Relaxed point defects in ZnMg3InGa7Te16 (P-4)

Each is one defect in a periodic cell, named by the atoms that it adds and removes. Nearby atoms may have rearranged, and its site needn't be the most stable one. Unless it was free, the lattice is the bulk crystal's, which may come from another functional.

One interstitial Ga atom (Ga15In2Mg6Te32Zn2, charge +2, atomic moments summing to 0.6 μB), relaxed in r2SCAN:
57
Lattice="-8.7553 -8.7553 0 8.7553 -8.7553 0 0 -8.7553 11.9466" pbc="T T T"
Te -2.209 -8.98 1.377
Te -2.15 -4.241 1.437
Te 2.213 -8.854 1.523
Te -6.572 -8.844 1.544
Te 6.502 -8.631 1.53
Te -2.138 -13.336 1.573
Te 2.043 -13.064 1.591
Te 2.064 -4.302 1.593
Ga -2.317 -6.615 2.835
Ga 2.054 -15.333 2.878
Ga 2.216 -6.586 2.851
Ga -2.216 -11.146 3.003
Ga 6.542 -10.813 3.012
Te 0.093 -19.69 4.23
Te -0.179 -15.345 4.239
Te 0.1 -10.974 4.215
Te -4.359 -15.267 4.337
Te -4.496 -11.099 4.317
Te 4.253 -11.048 4.318
Te -0.021 -6.573 4.365
Te 4.228 -15.264 4.523
Mg -0.033 -21.791 6.024
In -0.03 -17.515 5.983
Ga -4.415 -13.18 5.967
Mg -0.012 -13.163 5.955
Mg -4.42 -8.914 6.048
In -0.069 -8.888 6.027
Mg 4.323 -8.779 5.986
Ga 4.372 -13.026 6.057
Te -6.49 -13.209 7.6
Te 2.257 -13.165 7.612
Te -2.308 -13.109 7.571
Te 6.462 -13.084 7.64
Te -2.225 -17.65 7.688
Te 2.145 -17.434 7.713
Te -2.234 -8.893 7.734
Te 2.134 -8.652 7.693
Ga 2.163 -19.719 9.006
Ga -2.241 -15.359 8.964
Ga 6.52 -15.352 9.026
Ga 2.141 -10.922 9.02
Te -4.331 -19.626 10.332
Te 4.444 -19.62 10.324
Te -4.512 -15.423 10.312
Te 4.228 -15.419 10.316
Te 0.043 -24.073 10.379
Te -0.119 -19.772 10.361
Te 0.033 -15.322 10.352
Te -0.135 -10.986 10.382
Zn 0.104 -17.553 11.831
Ga -0.05 -21.921 11.927
Mg 4.231 -21.897 11.86
Ga -4.499 -17.52 11.867
Ga 4.369 -17.513 11.901
Zn 8.705 -17.52 11.936
Ga 0.064 -13.163 11.859
Mg 4.344 -13.152 11.921

One interstitial In atom (Ga14In3Mg6Te32Zn2, charge +3), relaxed in r2SCAN:
57
Lattice="-8.7553 -8.7553 0 8.7553 -8.7553 0 0 -8.7553 11.9466" pbc="T T T"
Te -2.244 -8.915 1.353
Te -2.187 -4.269 1.361
Te -6.601 -8.884 1.539
Te 2.219 -8.879 1.54
Te 6.494 -8.713 1.53
Te -2.139 -13.24 1.582
Te 2.038 -13.037 1.595
Te 2.062 -4.282 1.598
Ga 1.998 -15.342 2.802
Ga 2.288 -6.582 2.804
In -2.244 -6.591 2.942
Ga 6.524 -10.866 3.039
Ga -2.223 -11.085 3.052
Te 0.093 -19.701 4.21
Te -0.191 -15.341 4.222
Te 0.109 -10.954 4.214
Te -4.336 -15.262 4.346
Te -4.517 -11.089 4.323
Te 4.23 -11.065 4.312
Te 4.166 -15.281 4.512
Te 0.118 -6.567 4.461
In -0.041 -17.519 5.959
Ga -4.405 -13.171 5.979
Mg -0.02 -13.16 5.951
Mg 4.331 -8.784 5.984
Mg -0.027 -21.733 6.077
Ga 4.378 -13.01 6.073
Mg -4.425 -8.934 6.08
In -0.056 -8.934 6.09
Te -6.482 -13.205 7.616
Te 2.257 -13.199 7.607
Te -2.302 -13.108 7.582
Te -2.219 -17.672 7.678
Te 2.124 -17.404 7.702
Te 6.455 -13.084 7.66
Te 2.156 -8.652 7.716
Te -2.24 -8.886 7.758
Ga -2.239 -15.378 8.942
Ga 2.173 -19.693 8.987
Ga 2.173 -10.941 9.003
Ga 6.507 -15.349 9.057
Te -4.311 -19.624 10.334
Te 4.449 -19.613 10.307
Te -4.535 -15.431 10.257
Te 4.213 -15.422 10.336
Te 0.049 -15.337 10.317
Te 0.029 -24.073 10.4
Te -0.103 -19.76 10.36
Te -0.11 -11.005 10.361
Mg 4.157 -21.909 11.795
Ga -4.567 -17.502 11.83
Zn 0.147 -17.536 11.82
Ga 0.103 -13.193 11.825
Ga -0.051 -21.907 11.931
Ga 4.36 -17.527 11.9
Zn 8.683 -17.542 11.924
Mg 4.344 -13.147 11.928

One interstitial In atom (Ga14In3Mg6Te32Zn2, charge +1), relaxed in r2SCAN:
57
Lattice="-8.7553 -8.7553 0 8.7553 -8.7553 0 0 -8.7553 11.9466" pbc="T T T"
Ga -4.358 -8.771 0.016
Ga 0.068 -4.258 0.045
Zn 0.04 -8.956 0.127
Te 6.543 -8.667 1.449
Te -2.094 -13.277 1.535
Te 2.303 -8.843 1.539
Te -2.074 -4.431 1.543
Te 2.122 -13.053 1.561
Te -6.515 -8.832 1.551
Te -2.209 -8.765 1.568
Te 2.201 -4.317 1.552
Ga 6.559 -10.919 2.839
Ga 2.197 -15.31 2.896
Ga -2.198 -11.037 2.911
Ga 2.219 -6.573 2.92
Te 0.1 -19.782 4.113
Te -0.118 -15.358 4.126
Te 0.107 -10.973 4.18
Te -0.097 -6.597 4.155
Te -4.276 -15.249 4.316
Te 4.457 -15.214 4.308
Te -4.431 -11.09 4.319
Te 4.362 -11.005 4.287
In -0.035 -17.606 5.785
Mg -0.046 -13.154 5.868
Ga 4.548 -13.088 5.869
Mg -4.188 -8.778 5.854
In 0.074 -8.773 5.897
Mg 0.038 -4.427 5.888
Mg -4.325 -17.516 5.971
Ga -4.381 -13.175 5.959
Te 2.284 -17.795 7.438
Te 2.386 -12.773 7.384
Te -6.468 -13.327 7.576
Te -2.292 -13.087 7.593
Te 6.551 -13.088 7.568
Te -2.114 -17.634 7.684
Te -2.099 -8.882 7.651
Te 2.227 -8.498 7.65
In 0.799 -15.27 7.921
Ga 6.572 -15.357 8.949
Ga 2.236 -19.891 9.044
Ga -2.337 -15.341 9.011
Ga 2.29 -10.705 9.047
Te 4.245 -15.439 10.203
Te -4.203 -19.579 10.338
Te 4.522 -19.65 10.298
Te -0.014 -10.945 10.346
Te 0.066 -24.062 10.361
Te -0.05 -19.775 10.373
Te -4.582 -15.446 10.359
Te -0.184 -15.348 10.678
Ga 4.389 -17.515 11.843
Mg 4.419 -13.178 11.828
Ga 0.017 -21.932 11.933
Zn -8.72 -17.494 11.926
Mg -4.361 -13.15 11.912

One interstitial In atom (Ga14In3Mg6Te32Zn2, charge +2, atomic moments summing to 0.6 μB), loosely relaxed in r2SCAN:
57
Lattice="-8.7553 -8.7553 0 8.7553 -8.7553 0 0 -8.7553 11.9466" pbc="T T T"
Te -2.196 -9.087 1.293
Te -2.15 -4.157 1.381
Te 2.223 -8.855 1.521
Te -6.575 -8.847 1.546
Te 6.494 -8.617 1.531
Te -2.135 -13.354 1.564
Te 2.042 -13.067 1.589
Te 2.077 -4.299 1.593
Ga 2.27 -6.586 2.846
Ga 2.005 -15.337 2.875
In -2.353 -6.636 2.871
Ga -2.213 -11.172 3
Ga 6.533 -10.792 3.018
Te 0.087 -19.683 4.23
Te -0.232 -15.344 4.228
Te 0.102 -10.972 4.209
Te -4.304 -15.269 4.331
Te -4.491 -11.105 4.318
Te 4.244 -11.049 4.321
Te 0.095 -6.555 4.423
Te 4.075 -15.269 4.629
Mg -0.022 -13.163 5.947
Mg -0.023 -21.764 6.049
In -0.028 -17.504 5.976
Ga -4.404 -13.188 5.969
In -0.044 -8.892 6.033
Mg 4.334 -8.777 5.984
Ga 4.339 -13.01 6.083
Mg -4.43 -8.943 6.076
Te -6.476 -13.215 7.606
Te -2.303 -13.108 7.581
Te 2.229 -13.15 7.628
Te 6.451 -13.09 7.636
Te -2.216 -17.653 7.689
Te 2.133 -17.432 7.721
Te -2.218 -8.887 7.723
Te 2.151 -8.643 7.696
Ga 2.166 -19.72 9
Ga -2.234 -15.363 8.964
Ga 6.519 -15.353 9.026
Ga 2.132 -10.908 9.02
Te -4.341 -19.632 10.32
Te 4.448 -19.616 10.31
Te -4.506 -15.426 10.312
Te 4.224 -15.421 10.308
Te 0.043 -24.076 10.376
Te -0.108 -19.778 10.351
Te 0.038 -15.314 10.357
Te -0.132 -10.972 10.386
Mg 4.219 -21.89 11.84
Zn 0.133 -17.556 11.81
Ga -0.047 -21.922 11.92
Ga -4.51 -17.532 11.851
Ga 4.372 -17.516 11.892
Zn 8.698 -17.518 11.943
Mg 4.347 -13.153 11.911
Ga 0.08 -13.148 11.854

Te in place of one Mg atom (Ga14In2Mg5Te33Zn2, charge +2), loosely relaxed in r2SCAN:
56
Lattice="-8.7553 -8.7553 0 8.7553 -8.7553 0 0 -8.7553 11.9466" pbc="T T T"
Zn -8.747 -8.761 0
Ga -4.357 -8.844 0.036
Ga 4.386 -8.669 0.018
Mg 4.357 -4.374 0.004
Te -6.53 -8.787 1.55
Te 2.229 -8.813 1.541
Te -2.197 -8.711 1.541
Te 6.551 -8.715 1.544
Te -2.105 -13.225 1.594
Te 2.073 -4.292 1.613
Te -2.016 -4.522 1.688
Te 1.946 -12.987 1.786
Ga -2.19 -10.965 2.945
Ga 2.185 -15.364 3.043
Ga 6.557 -10.91 3.013
Ga 2.185 -6.561 2.953
Te 0.116 -19.712 4.24
Te -0.147 -15.336 4.235
Te 0.111 -10.944 4.231
Te -0.114 -6.566 4.239
Te -4.312 -15.226 4.334
Te -4.446 -11.034 4.33
Te 4.463 -15.227 4.357
Te 4.296 -11.054 4.357
Ga -4.372 -13.129 5.947
In -0.012 -17.518 5.964
Mg -8.74 -13.141 5.974
Mg 0.017 -13.141 5.954
Ga 4.387 -13.144 5.999
Mg -4.381 -8.763 5.974
In -0.027 -8.768 5.975
Mg 4.366 -8.748 5.965
Te -6.443 -13.175 7.599
Te 2.287 -13.198 7.604
Te -2.273 -13.058 7.576
Te 6.491 -13.081 7.602
Te -2.198 -17.619 7.692
Te 2.178 -17.379 7.68
Te -2.21 -8.869 7.731
Te 2.174 -8.683 7.69
Ga -2.134 -15.314 8.924
Ga 2.204 -19.669 8.951
Ga 6.55 -15.316 9.015
Ga 2.204 -10.958 9.011
Te 4.599 -19.424 10.191
Te -4.479 -15.585 10.217
Te -4.269 -19.63 10.334
Te 4.264 -15.383 10.33
Te 0.071 -24.056 10.399
Te -0.028 -19.722 10.378
Te 0.063 -15.308 10.384
Te -0.078 -10.971 10.383
Ga -0.057 -21.885 11.907
Te 4.331 -21.892 11.934
Zn 0.012 -17.521 11.943
Ga 0.058 -13.139 11.883

Te in place of one Mg atom (Ga14In2Mg5Te33Zn2, charge +1, atomic moments summing to 0.6 μB), relaxed in r2SCAN:
56
Lattice="-8.7553 -8.7553 0 8.7553 -8.7553 0 0 -8.7553 11.9466" pbc="T T T"
Ga -0.075 -13.12 0.026
Ga -4.329 -8.856 0.028
Zn -8.743 -8.755 0.003
Zn 0.035 -8.759 0.011
Ga 4.42 -8.656 0.035
Ga 0.011 -4.364 0.023
Te -6.509 -8.788 1.544
Te -2.162 -13.231 1.604
Te 2.257 -8.801 1.558
Te -2.186 -8.718 1.552
Te 6.575 -8.723 1.568
Te -2.106 -4.506 1.584
Te 2.096 -4.278 1.623
Te 1.917 -12.99 1.817
Ga -2.195 -10.973 2.947
Ga 6.593 -10.998 2.944
Ga 2.19 -15.368 3.043
Ga 2.19 -6.54 2.958
Te 0.136 -19.733 4.231
Te -0.14 -15.343 4.242
Te 0.1 -10.958 4.235
Te -0.116 -6.554 4.227
Te 4.337 -11.045 4.348
Te -4.316 -15.224 4.362
Te 4.473 -15.224 4.356
Te -4.432 -11.03 4.363
In -0.011 -17.546 5.946
In -0.032 -8.765 5.944
Mg 4.382 -17.501 5.994
Mg 0.027 -13.151 5.963
Mg -8.709 -13.144 5.979
Ga -4.351 -13.129 5.98
Ga 4.405 -13.127 5.986
Mg 4.376 -8.758 5.981
Te -6.421 -13.151 7.631
Te 2.307 -13.181 7.598
Te -2.246 -13.069 7.605
Te 6.511 -13.087 7.598
Te -2.174 -17.614 7.693
Te 2.166 -17.347 7.665
Te -2.188 -8.864 7.726
Te 2.156 -8.68 7.663
Ga 2.25 -19.615 8.967
Ga -2.097 -15.327 8.97
Ga 6.57 -15.317 9.024
Ga 2.203 -10.94 9.012
Te 4.605 -19.393 10.222
Te -4.45 -15.692 10.163
Te -4.267 -19.659 10.334
Te 4.279 -15.379 10.33
Te 0.083 -24.032 10.426
Te 0.012 -19.72 10.405
Te 0.097 -15.288 10.427
Te -0.06 -10.971 10.405
Te 3.826 -21.91 11.595
Mg 4.333 -13.136 11.945

Te in place of one Zn atom (Ga14In2Mg6Te33Zn, charge +2), relaxed in r2SCAN:
56
Lattice="-8.7553 -8.7553 0 8.7553 -8.7553 0 0 -8.7553 11.9466" pbc="T T T"
Mg -4.364 -13.139 0.02
Ga 0.013 -12.992 0.029
Ga 0.026 -4.511 0.046
Te -2.071 -13.218 1.596
Te 2.121 -13.032 1.594
Te 2.186 -8.811 1.554
Te -2.221 -8.703 1.574
Te -2.093 -4.46 1.592
Te 2.108 -4.3 1.602
Te -6.406 -8.843 1.652
Te 6.322 -8.657 1.75
Ga 2.158 -15.229 3.02
Ga -2.162 -10.968 2.968
Ga 6.576 -11.031 3.039
Ga 2.145 -6.558 2.955
Te 0.133 -19.68 4.25
Te -0.146 -15.331 4.242
Te -0.14 -6.572 4.248
Te 4.447 -15.252 4.333
Te -4.338 -15.249 4.33
Te 4.279 -11.051 4.331
Te -4.425 -11.038 4.349
Te 0.129 -10.932 4.251
Mg -0.018 -13.127 5.948
Ga 4.369 -13.143 5.943
In 0.014 -17.503 5.996
Ga -4.389 -13.16 5.969
Mg -4.352 -8.769 6.002
In 0.011 -8.752 5.972
Mg 4.379 -8.768 5.979
Mg 0.005 -4.376 5.951
Te -6.486 -13.181 7.618
Te 2.284 -13.214 7.569
Te -2.291 -13.114 7.592
Te 6.454 -13.021 7.554
Te -2.186 -17.638 7.69
Te 2.208 -17.396 7.699
Te -2.153 -8.837 7.728
Te 2.194 -8.652 7.709
Ga 6.532 -15.269 8.927
Ga 2.299 -10.961 8.921
Ga 2.205 -19.666 9.008
Ga -2.209 -15.363 8.993
Te 0.155 -23.752 10.207
Te -0.048 -11.256 10.224
Te -4.256 -19.639 10.345
Te -4.477 -15.412 10.345
Te 4.312 -15.383 10.34
Te -0.082 -19.674 10.363
Te 4.482 -19.605 10.35
Te 0.061 -15.341 10.378
Ga -4.283 -17.518 11.877
Zn -0.026 -17.513 11.943
Ga 4.279 -17.499 11.897
Te 8.711 -17.518 11.907
Mg -4.365 -13.132 11.94

Te in place of one Zn atom (Ga14In2Mg6Te33Zn, charge +1, atomic moments summing to 0.6 μB), relaxed in r2SCAN:
56
Lattice="-8.7553 -8.7553 0 8.7553 -8.7553 0 0 -8.7553 11.9466" pbc="T T T"
Mg -4.351 -13.123 0.028
Ga 0.038 -12.997 0.041
Ga -4.325 -8.732 0.023
Ga 0.045 -4.525 0.034
Te -2.055 -13.197 1.608
Te 2.142 -13.043 1.61
Te -6.409 -8.843 1.635
Te 2.141 -8.815 1.56
Te -2.184 -8.695 1.573
Te -2.082 -4.458 1.587
Te 2.114 -4.305 1.608
Te 6.275 -8.66 1.762
Ga 2.23 -15.307 2.963
Ga 6.576 -11.028 3.037
Ga -2.147 -10.942 2.973
Ga 2.143 -6.562 2.957
Te 0.139 -19.676 4.241
Te -0.086 -15.331 4.22
Te -4.342 -15.26 4.333
Te 4.486 -15.248 4.346
Te -4.416 -11.037 4.345
Te 4.283 -11.048 4.337
Te 0.134 -10.929 4.279
Te -0.129 -6.559 4.272
Ga 4.379 -13.149 5.938
Mg 0.011 -21.866 5.964
Mg -4.371 -17.527 5.995
In 0.026 -17.489 5.977
Ga -4.392 -13.161 5.952
Mg 0 -13.145 5.951
Mg -4.325 -8.766 5.998
In 0.028 -8.743 5.996
Te -6.472 -13.183 7.614
Te 2.305 -13.204 7.567
Te -2.297 -13.121 7.566
Te 6.454 -12.997 7.551
Te -2.166 -17.627 7.689
Te 2.225 -17.408 7.686
Te -2.139 -8.805 7.746
Te 2.208 -8.663 7.738
Ga 2.22 -19.673 9.01
Ga -2.205 -15.353 9.004
Ga 6.552 -15.224 8.95
Ga 2.31 -10.975 8.971
Te 0.147 -23.74 10.227
Te -0.056 -11.364 10.159
Te -0.064 -19.679 10.37
Te -4.244 -19.603 10.389
Te 4.49 -19.586 10.363
Te -4.463 -15.412 10.362
Te 0.071 -15.369 10.381
Te 4.321 -15.38 10.363
Te 8.23 -17.545 11.596
Zn -0.037 -17.521 11.939
Ga 4.249 -17.498 11.94
Mg -4.362 -13.124 11.935

Te in place of one Ga atom (Ga13In2Mg6Te33Zn2, charge +3), relaxed in r2SCAN:
56
Lattice="-8.7553 -8.7553 0 8.7553 -8.7553 0 0 -8.7553 11.9466" pbc="T T T"
Ga -4.378 -8.769 0.023
Ga 0.007 -4.337 0.167
Te 2.202 -8.854 1.485
Te -2.199 -8.724 1.531
Te 6.526 -8.68 1.496
Te -6.545 -8.849 1.551
Te -2.172 -13.288 1.728
Te 2.114 -13.084 1.704
Te -2.139 -4.419 1.683
Te 2.148 -4.338 1.698
Ga 2.119 -15.422 3.023
Ga -2.107 -10.908 3.01
Ga 6.569 -10.878 2.976
Ga 2.16 -6.649 2.976
Te 0.127 -19.682 4.225
Te -0.206 -15.33 4.233
Te 0.197 -10.969 4.246
Te -0.147 -6.618 4.231
Te 4.422 -15.184 4.285
Te -4.411 -11.109 4.297
Te 4.322 -10.982 4.442
Te -4.342 -15.313 4.467
Mg -4.315 -8.764 5.843
In 0.183 -17.497 5.906
Mg 0.011 -4.399 5.884
Mg 0.017 -13.152 5.98
Ga -4.38 -13.147 6.008
Ga 4.374 -13.145 5.99
In -0.07 -8.79 5.951
Mg -4.434 -17.546 6.2
Te 2.321 -17.19 7.606
Te 2.293 -13.159 7.617
Te 6.515 -13.177 7.551
Te -6.512 -13.057 7.581
Te -2.268 -13.108 7.608
Te -2.233 -9.023 7.663
Te -1.887 -17.58 7.891
Te 2.005 -8.638 7.871
Ga 2.096 -19.474 8.818
Ga 6.608 -15.465 8.868
Ga 2.135 -10.992 9.124
Ga -2.097 -15.209 9.188
Te -0.45 -19.24 9.863
Te 0.312 -24.323 10.128
Te 4.24 -19.611 10.343
Te 4.422 -15.411 10.324
Te -4.304 -19.61 10.357
Te -4.428 -15.42 10.363
Te 0.167 -15.159 10.481
Te -0.134 -11.052 10.451
Te -0.038 -21.907 11.845
Ga 4.365 -17.508 11.908
Zn -0.022 -17.377 11.893
Mg -4.348 -13.123 11.928
Mg 4.319 -13.148 11.914
Zn 0.002 -8.875 11.944

Te in place of one Ga atom (Ga13In2Mg6Te33Zn2, charge +1), relaxed in r2SCAN:
56
Lattice="-8.7553 -8.7553 0 8.7553 -8.7553 0 0 -8.7553 11.9466" pbc="T T T"
Mg -4.363 -13.13 0.024
Ga 0.017 -13.135 0.015
Te -6.565 -8.88 1.502
Te 2.207 -8.789 1.532
Te 6.546 -8.632 1.526
Te -2.075 -13.221 1.605
Te 2.122 -13.085 1.596
Te -2.236 -8.711 1.558
Te -2.075 -4.434 1.579
Te 2.096 -4.289 1.584
Ga 2.185 -15.384 2.871
Ga 6.674 -10.898 2.854
Ga 2.154 -6.541 2.945
Ga -2.164 -10.976 2.967
Te 4.577 -15.477 4.065
Te 4.339 -10.817 4.106
Te -0.14 -6.57 4.249
Te 0.131 -19.684 4.257
Te -0.049 -15.314 4.257
Te -4.34 -15.22 4.331
Te -4.44 -11.066 4.323
Te 0.132 -10.946 4.268
Mg -8.724 -13.132 5.947
Mg -4.353 -17.468 5.981
In 0.016 -17.498 5.98
Te 4.302 -13.154 5.958
Ga -4.4 -13.141 5.96
Mg -0.031 -13.131 5.993
Mg -4.368 -8.811 5.96
In 0.015 -8.75 5.978
Te -6.471 -13.171 7.609
Te -2.319 -13.091 7.594
Te -2.172 -17.63 7.696
Te 2.212 -17.4 7.687
Te -2.18 -8.834 7.692
Te 2.206 -8.68 7.689
Te 6.579 -13.033 7.763
Te 2.059 -13.239 7.92
Ga 2.209 -19.677 9.011
Ga -2.228 -15.34 8.994
Ga 6.573 -15.376 9.092
Ga 2.145 -10.873 9.121
Te 0.107 -24.034 10.393
Te -0.069 -19.747 10.39
Te -4.295 -19.613 10.365
Te 4.474 -19.608 10.352
Te -4.479 -15.414 10.354
Te 4.283 -15.407 10.369
Te 0.037 -15.294 10.388
Te -0.15 -10.943 10.407
Ga -4.389 -17.512 11.938
Zn -0.021 -17.497 11.938
Ga 4.377 -17.516 11.941
Zn 8.741 -17.492 11.929
Mg -4.364 -13.132 11.937
Ga 0.01 -13.118 11.932

Te in place of one In atom (Ga14InMg6Te33Zn2, charge +3), loosely relaxed in r2SCAN:
56
Lattice="-8.7553 -8.7553 0 8.7553 -8.7553 0 0 -8.7553 11.9466" pbc="T T T"
Ga -4.365 -8.783 0.027
Ga -0.016 -4.381 0.017
Zn 0.012 -8.772 0.068
Mg 4.308 -4.447 0.133
Te 6.536 -8.749 1.447
Te 2.238 -12.907 1.482
Te -6.567 -8.736 1.513
Te 2.231 -8.787 1.581
Te -2.21 -8.75 1.581
Te -2.098 -4.528 1.602
Te 2.009 -4.241 1.734
Te -1.83 -13.239 1.762
Ga 2.062 -15.163 2.756
Ga 6.562 -10.979 2.845
Ga 2.117 -6.565 3.031
Ga -2.062 -10.884 3.13
Te -0.507 -14.967 3.712
Te 0.228 -19.69 4.158
Te 4.195 -15.246 4.333
Te 4.376 -11.038 4.321
Te 0.247 -10.838 4.31
Te -0.182 -6.584 4.282
Te -4.36 -15.24 4.385
Te -4.375 -11.068 4.388
Te -0.04 -17.425 5.921
Mg -0.013 -13.077 5.888
Ga 4.351 -13.145 5.933
Ga -4.361 -13.164 6.027
Mg 4.345 -8.791 5.974
Mg -4.37 -8.748 5.97
Mg -0.004 -4.411 5.979
In 0.032 -8.697 6.09
Te 2.269 -13.222 7.545
Te -6.482 -13.202 7.61
Te -2.232 -13.154 7.599
Te 6.44 -13.076 7.556
Te -2.212 -8.834 7.739
Te -2.144 -17.737 7.776
Te 2.112 -17.431 7.756
Te 2.248 -8.696 7.79
Ga 6.537 -15.288 9.007
Ga 2.218 -11.02 9.028
Ga 2.125 -19.785 9.079
Ga -2.103 -15.334 9.076
Te 4.446 -19.57 10.268
Te -4.414 -15.488 10.308
Te 0.064 -24.062 10.363
Te -4.247 -19.679 10.422
Te -0.143 -19.735 10.426
Te 4.24 -15.398 10.356
Te -0.066 -11.02 10.374
Te 0.139 -15.324 10.455
Mg -4.27 -13.143 11.811
Ga 0.174 -21.91 11.879
Ga 4.332 -17.525 11.919
Zn 0.01 -8.791 11.873

Te in place of one In atom (Ga14InMg6Te33Zn2, charge +1), relaxed in r2SCAN:
56
Lattice="-8.7553 -8.7553 0 8.7553 -8.7553 0 0 -8.7553 11.9466" pbc="T T T"
Ga -0.001 -13.141 0.004
Zn 0.004 -8.75 0.027
Ga 4.382 -8.763 0.005
Ga -0.003 -4.369 0.006
Te -6.521 -8.799 1.52
Te -2.223 -8.697 1.545
Te 6.552 -8.718 1.538
Te -2.103 -13.218 1.592
Te 2.105 -13.019 1.579
Te 2.23 -8.801 1.559
Te -2.106 -4.509 1.576
Te 2.093 -4.284 1.613
Ga 2.226 -15.289 2.881
Ga -2.181 -10.953 2.943
Ga 6.591 -10.993 2.891
Ga 2.173 -6.557 2.968
Te 0.22 -19.814 4.074
Te -0.132 -15.223 4.083
Te 0.107 -10.939 4.239
Te -0.131 -6.58 4.233
Te 4.425 -15.23 4.349
Te 4.373 -11.028 4.344
Te -4.322 -15.233 4.372
Te -4.433 -11.039 4.356
Mg 0.013 -4.4 5.944
Mg -4.376 -17.52 6.007
Te -0.05 -17.519 5.971
Mg 4.381 -17.505 5.98
Ga -4.369 -13.133 5.984
Mg 0.015 -13.123 5.95
Ga 4.385 -13.127 5.964
In -0.006 -8.756 5.966
Te 2.293 -13.175 7.587
Te -6.473 -13.149 7.598
Te -2.259 -13.116 7.589
Te 6.487 -13.09 7.577
Te -2.189 -8.857 7.7
Te 2.177 -8.651 7.694
Te 2.212 -17.348 7.811
Te -2.281 -17.671 7.913
Ga 6.552 -15.332 9.003
Ga 2.191 -10.927 9.002
Ga 2.194 -19.709 9.068
Ga -2.222 -15.295 9.088
Te -4.287 -19.617 10.339
Te 4.489 -19.596 10.34
Te -4.522 -15.396 10.345
Te 4.262 -15.438 10.332
Te 0.05 -24.053 10.401
Te -0.076 -19.726 10.418
Te 0.063 -15.287 10.422
Te -0.073 -10.982 10.383
Ga -4.367 -17.503 11.924
Mg -4.376 -13.121 11.928
Mg 4.367 -13.142 11.935
Zn 0.004 -8.769 11.932

Te in place of one In atom (Ga14InMg6Te33Zn2, charge +2, atomic moments summing to 0.6 μB), relaxed in r2SCAN:
56
Lattice="-8.7553 -8.7553 0 8.7553 -8.7553 0 0 -8.7553 11.9466" pbc="T T T"
Mg -4.387 -13.125 0.049
Ga -0.026 -4.368 0
Zn 0.013 -8.759 0.056
Te -6.528 -8.8 1.502
Te 6.555 -8.716 1.494
Te -2.047 -13.243 1.645
Te 2.106 -13.012 1.58
Te 2.241 -8.798 1.571
Te -2.215 -8.71 1.56
Te -2.116 -4.503 1.578
Te 2.036 -4.27 1.664
Ga 2.188 -15.292 2.862
Ga 6.597 -10.975 2.861
Ga -2.147 -10.948 2.981
Ga 2.151 -6.571 3.001
Te 0.274 -19.781 4.053
Te -0.228 -15.248 4.05
Te -0.159 -6.597 4.242
Te 4.375 -15.236 4.343
Te 4.398 -11.021 4.334
Te 0.142 -10.924 4.258
Te -4.338 -15.236 4.38
Te -4.415 -11.049 4.362
Mg 0.007 -13.118 5.947
Ga 4.384 -13.125 5.946
Mg 0.014 -4.413 5.935
Te -0.037 -17.514 5.954
Ga -4.372 -13.139 5.996
Mg -4.359 -8.752 5.973
In -0.009 -8.754 6.003
Mg 4.354 -8.771 5.999
Te 2.299 -13.187 7.566
Te -6.482 -13.142 7.598
Te -2.256 -13.127 7.593
Te 6.483 -13.077 7.558
Te -2.201 -8.854 7.725
Te 2.185 -8.657 7.724
Te 2.178 -17.34 7.796
Te -2.23 -17.7 7.871
Ga 6.547 -15.308 8.995
Ga 2.21 -10.953 8.997
Ga 2.168 -19.716 9.078
Ga -2.191 -15.297 9.093
Te -4.252 -19.608 10.334
Te 4.472 -19.582 10.327
Te -4.496 -15.414 10.334
Te 4.243 -15.401 10.33
Te 0.053 -24.045 10.381
Te -0.097 -19.72 10.431
Te 0.08 -15.303 10.439
Te -0.058 -10.991 10.372
Ga 0.023 -21.901 11.938
Ga -4.352 -17.502 11.936
Ga 4.367 -17.499 11.934
Mg -4.383 -13.119 11.912
Zn 0.011 -8.766 11.898

Mg in place of one Te atom (Ga14In2Mg7Te31Zn2, charge +2), relaxed in r2SCAN:
56
Lattice="-8.7553 -8.7553 0 8.7553 -8.7553 0 0 -8.7553 11.9466" pbc="T T T"
Ga -0.052 -13.203 0.038
Ga 0.063 -4.286 0.002
Mg 4.316 -13.09 0.062
Ga -4.336 -8.665 0.056
Zn 0.017 -8.667 0.081
Te -6.53 -8.844 1.529
Te 2.276 -8.748 1.526
Te 6.571 -8.684 1.52
Te -2.059 -4.443 1.536
Te -2.127 -13.211 1.608
Te 2.016 -13.176 1.646
Te -2.192 -8.672 1.583
Te 2.147 -4.189 1.59
Ga 6.698 -10.953 2.903
Ga 2.213 -6.484 2.902
Ga -2.158 -10.954 2.969
Ga 2.014 -15.43 3.079
Te 4.364 -11.077 4.217
Te 0.148 -10.933 4.235
Te -0.094 -6.552 4.164
Te 0.135 -19.546 4.297
Te -4.273 -15.166 4.316
Te 4.374 -15.246 4.312
Te -4.426 -11.008 4.346
Te -0.241 -15.503 4.466
Mg 4.063 -8.776 5.651
Mg -8.612 -13.091 5.798
Mg 0.056 -13.181 5.896
Ga 4.335 -13.126 5.874
In -0.041 -8.721 5.924
Mg 4.256 -17.483 6.002
Ga -4.41 -13.092 5.972
In -0.637 -17.706 6.393
Te 6.542 -13.163 7.412
Te -2.241 -13.005 7.539
Te 1.997 -17.435 7.616
Te -6.462 -13.174 7.611
Te 2.329 -13.154 7.575
Te 2.201 -8.597 7.647
Te -2.219 -8.826 7.66
Mg -2.005 -19.294 8.527
Ga 2.283 -19.622 8.938
Ga 2.184 -10.89 8.908
Ga 6.548 -15.348 9.031
Ga -2.173 -14.82 9.362
Te -4.269 -19.514 10.306
Te -4.494 -15.388 10.305
Te 4.253 -15.382 10.295
Te -0.046 -10.938 10.329
Te 0.067 -24.035 10.362
Te 4.488 -19.609 10.364
Te 0.151 -15.256 10.397
Te 0.053 -19.681 10.474
Mg -4.345 -21.879 11.903
Zn -8.745 -17.501 11.924
Ga 4.428 -17.475 11.905
